Relaxed structures: P63/mmc WSe2(0001) on P4/nmm SrHBr(001)

9 cells of WSe2(0001) on 5 of SrHBr(001), with [1-100] along [110]; the film is strained by +4.3% and +0.3% in the plane and −0.6% along its normal. The learned potential PET-MAD placed the film on the substrate, for up to three pairs of terminations. DFT then relaxed up to 6 Å on each side of the interface, with the rest of the substrate held and the rest of the film rigid, and the same atoms of each slab alone.

The interface (30 Br, 30 H, 72 Se, 30 Sr and 36 W atoms), relaxed in r2SCAN+rVV10:
198
Lattice="4.2132 4.2132 0 -12.6396 8.4264 0 0 0 60.48" pbc="T T F"
Br -6.32 4.216 7.322
Br -2.107 4.216 7.322
Br 2.106 4.216 7.322
Br -10.533 8.429 7.322
Br -6.32 8.429 7.322
Sr 0.001 2.108 8.598
Sr -8.425 6.322 8.598
Sr -4.212 6.322 8.598
Sr 0.001 6.322 8.598
Sr -8.425 10.535 8.598
H 0.002 0.003 9.936
H -2.112 2.108 9.935
H 2.102 2.108 9.935
H -4.211 4.216 9.936
H 0.002 4.216 9.936
H -6.325 6.321 9.935
H -2.112 6.321 9.935
H -8.424 8.429 9.936
H -4.211 8.429 9.936
H -6.325 10.534 9.935
Sr -2.113 4.215 11.285
Sr 2.1 4.215 11.285
Sr -10.54 8.429 11.285
Sr -6.327 8.429 11.285
Sr -2.113 8.429 11.285
Br 0 2.107 12.462
Br -8.426 6.32 12.462
Br -4.213 6.32 12.462
Br 0 6.32 12.462
Br -8.426 10.533 12.462
Br -6.32 4.213 14.658
Br -2.107 4.213 14.658
Br 2.107 4.213 14.658
Br -10.533 8.426 14.658
Br -6.32 8.426 14.658
Sr 0 2.107 15.82
Sr -8.426 6.32 15.82
Sr -4.213 6.32 15.82
Sr 0 6.32 15.82
Sr -8.426 10.533 15.82
H 0 0 17.181
H -2.107 2.107 17.181
H 2.107 2.107 17.181
H -4.213 4.213 17.181
H 0 4.213 17.181
H -6.32 6.32 17.181
H -2.107 6.32 17.181
H -8.426 8.426 17.181
H -4.213 8.426 17.181
H -6.32 10.533 17.181
Sr -6.32 4.213 18.543
Sr -2.107 4.213 18.543
Sr 2.107 4.213 18.543
Sr -10.533 8.426 18.543
Sr -6.32 8.426 18.543
Br 0 2.107 19.705
Br -8.426 6.32 19.705
Br -4.213 6.32 19.705
Br 0 6.32 19.705
Br -8.426 10.533 19.705
Br -6.32 4.213 21.901
Br -2.107 4.213 21.901
Br 2.107 4.213 21.901
Br -10.533 8.426 21.901
Br -6.32 8.426 21.901
Sr 0 2.107 23.052
Sr -8.427 6.319 23.052
Sr -4.213 6.32 23.052
Sr -0.001 6.318 23.05
Sr -8.427 10.532 23.052
H -2.109 2.105 24.389
H 2.107 2.106 24.384
H -4.215 4.211 24.389
H -0.001 4.213 24.382
H 4.213 4.213 24.388
H -6.32 6.319 24.388
H -2.107 6.319 24.383
H -8.428 8.425 24.386
H -4.214 8.427 24.384
H -6.322 10.532 24.387
Sr -6.32 4.213 25.725
Sr -2.108 4.211 25.724
Sr 2.106 4.213 25.725
Sr -10.535 8.425 25.725
Sr -6.321 8.425 25.725
Br 0.013 2.119 26.93
Br -8.431 6.314 26.932
Br -4.202 6.331 26.93
Br -0.019 6.301 26.936
Br -8.435 10.525 26.933
Se -0.88 0.832 30.216
Se -3.203 3.195 30.224
Se 0.065 4.121 30.215
Se -5.565 5.517 30.216
Se -2.274 6.463 30.215
Se -7.888 7.874 30.22
Se -4.62 8.793 30.214
Se -10.242 10.203 30.214
Se -6.947 11.149 30.221
W 0.519 2.237 31.852
W -5.094 3.642 31.856
W -1.812 4.585 31.859
W 1.458 5.516 31.855
W -7.44 5.982 31.853
W -4.16 6.915 31.852
W -9.772 8.328 31.858
W -6.495 9.263 31.858
W -8.84 11.597 31.853
Se -0.874 0.84 33.491
Se -3.211 3.187 33.495
Se 0.067 4.119 33.495
Se -5.558 5.523 33.492
Se -2.278 6.464 33.495
Se -7.891 7.866 33.496
Se -4.616 8.797 33.494
Se -10.239 10.207 33.494
Se -6.956 11.145 33.496
Se 0.499 2.215 36.73
Se -5.118 3.619 36.73
Se -1.841 4.556 36.73
Se 1.436 5.492 36.73
Se -7.459 5.96 36.73
Se -4.182 6.896 36.73
Se -9.8 8.301 36.73
Se -6.523 9.237 36.73
Se -8.863 11.578 36.73
W -0.896 0.819 38.372
W -3.237 3.159 38.372
W 0.04 4.096 38.372
W -5.577 5.5 38.372
W -2.3 6.436 38.372
W -7.918 7.841 38.372
W -4.641 8.777 38.372
W -10.259 10.181 38.372
W -6.982 11.118 38.372
Se 0.499 2.215 40.015
Se -5.118 3.62 40.015
Se -1.841 4.556 40.015
Se 1.436 5.492 40.015
Se -7.459 5.96 40.015
Se -4.182 6.897 40.015
Se -9.8 8.301 40.015
Se -6.523 9.237 40.015
Se -8.863 11.578 40.015
Se -0.882 0.821 43.233
Se -3.223 3.162 43.233
Se 0.054 4.098 43.233
Se -5.563 5.502 43.233
Se -2.286 6.439 43.233
Se -7.904 7.843 43.233
Se -4.627 8.779 43.233
Se -10.245 10.184 43.233
Se -6.968 11.12 43.233
W 0.514 2.218 44.874
W -5.103 3.622 44.874
W -1.826 4.558 44.874
W 1.451 5.495 44.874
W -7.444 5.963 44.874
W -4.167 6.899 44.874
W -9.785 8.303 44.874
W -6.508 9.24 44.874
W -8.848 11.58 44.874
Se -0.881 0.82 46.515
Se -3.222 3.161 46.515
Se 0.055 4.097 46.515
Se -5.562 5.501 46.515
Se -2.285 6.438 46.515
Se -7.903 7.842 46.515
Se -4.626 8.778 46.515
Se -10.244 10.183 46.515
Se -6.967 11.119 46.515
Se 0.479 2.195 49.855
Se -5.139 3.6 49.855
Se -1.862 4.536 49.855
Se 1.415 5.472 49.855
Se -7.479 5.941 49.855
Se -4.202 6.877 49.855
Se -9.82 8.281 49.855
Se -6.543 9.217 49.855
Se -8.884 11.558 49.855
W -0.916 0.8 51.489
W -3.256 3.141 51.489
W 0.021 4.077 51.489
W -5.597 5.482 51.489
W -2.32 6.418 51.489
W -7.938 7.822 51.489
W -4.661 8.759 51.489
W -10.278 10.163 51.489
W -7.001 11.1 51.489
Se 0.482 2.196 53.129
Se -5.136 3.601 53.129
Se -1.859 4.537 53.129
Se 1.418 5.473 53.129
Se -7.477 5.941 53.129
Se -4.2 6.878 53.129
Se -9.817 8.282 53.129
Se -6.54 9.218 53.129
Se -8.881 11.559 53.129

The strained slab of P63/mmc WSe2(0001) alone (72 Se and 36 W atoms), relaxed in r2SCAN+rVV10:
108
Lattice="4.2132 4.2132 0 -12.6396 8.4264 0 0 0 38.4" pbc="T T F"
Se -0.905 0.838 7.725
Se -3.246 3.179 7.726
Se 0.031 4.115 7.726
Se -5.588 5.52 7.725
Se -2.31 6.456 7.726
Se -7.928 7.86 7.725
Se -4.651 8.797 7.725
Se -10.268 10.2 7.725
Se -6.991 11.137 7.725
W 0.49 2.233 9.363
W -5.128 3.638 9.363
W -1.851 4.575 9.363
W 1.426 5.511 9.363
W -7.469 5.979 9.363
W -4.192 6.915 9.363
W -9.809 8.319 9.363
W -6.533 9.256 9.363
W -8.873 11.596 9.363
Se -0.906 0.838 11.003
Se -3.247 3.179 11.003
Se 0.031 4.115 11.003
Se -5.588 5.52 11.003
Se -2.31 6.456 11.003
Se -7.928 7.86 11.003
Se -4.652 8.797 11.003
Se -10.268 10.201 11.003
Se -6.992 11.137 11.003
Se 0.433 2.196 14.305
Se -5.185 3.6 14.305
Se -1.908 4.537 14.305
Se 1.369 5.473 14.305
Se -7.525 5.941 14.305
Se -4.248 6.877 14.305
Se -9.866 8.282 14.305
Se -6.589 9.218 14.305
Se -8.93 11.559 14.305
W -0.962 0.8 15.947
W -3.303 3.14 15.947
W -0.026 4.077 15.947
W -5.644 5.481 15.947
W -2.367 6.417 15.947
W -7.984 7.822 15.947
W -4.707 8.758 15.947
W -10.325 10.162 15.947
W -7.048 11.099 15.947
Se 0.433 2.196 17.59
Se -5.185 3.601 17.59
Se -1.908 4.537 17.59
Se 1.369 5.473 17.59
Se -7.525 5.941 17.59
Se -4.248 6.878 17.59
Se -9.866 8.282 17.59
Se -6.589 9.218 17.59
Se -8.93 11.559 17.59
Se -0.948 0.802 20.808
Se -3.289 3.143 20.808
Se -0.012 4.079 20.808
Se -5.63 5.483 20.808
Se -2.353 6.42 20.808
Se -7.97 7.824 20.808
Se -4.693 8.76 20.808
Se -10.311 10.165 20.808
Se -7.034 11.101 20.808
W 0.448 2.199 22.449
W -5.17 3.603 22.449
W -1.893 4.539 22.449
W 1.384 5.476 22.449
W -7.51 5.944 22.449
W -4.233 6.88 22.449
W -9.851 8.284 22.449
W -6.574 9.221 22.449
W -8.915 11.562 22.449
Se -0.947 0.801 24.09
Se -3.288 3.142 24.09
Se -0.011 4.078 24.09
Se -5.629 5.482 24.09
Se -2.352 6.419 24.09
Se -7.969 7.823 24.09
Se -4.693 8.759 24.09
Se -10.31 10.164 24.09
Se -7.033 11.1 24.09
Se 0.413 2.176 27.43
Se -5.205 3.581 27.43
Se -1.928 4.517 27.43
Se 1.349 5.453 27.43
Se -7.546 5.921 27.43
Se -4.269 6.858 27.43
Se -9.886 8.262 27.43
Se -6.609 9.198 27.43
Se -8.95 11.539 27.43
W -0.982 0.781 29.065
W -3.323 3.122 29.065
W -0.046 4.058 29.065
W -5.663 5.463 29.065
W -2.386 6.399 29.065
W -8.004 7.803 29.065
W -4.727 8.74 29.065
W -10.345 10.144 29.065
W -7.068 11.08 29.065
Se 0.415 2.177 30.704
Se -5.202 3.582 30.704
Se -1.925 4.518 30.704
Se 1.352 5.454 30.704
Se -7.543 5.923 30.704
Se -4.266 6.859 30.704
Se -9.884 8.263 30.704
Se -6.607 9.199 30.704
Se -8.947 11.54 30.704
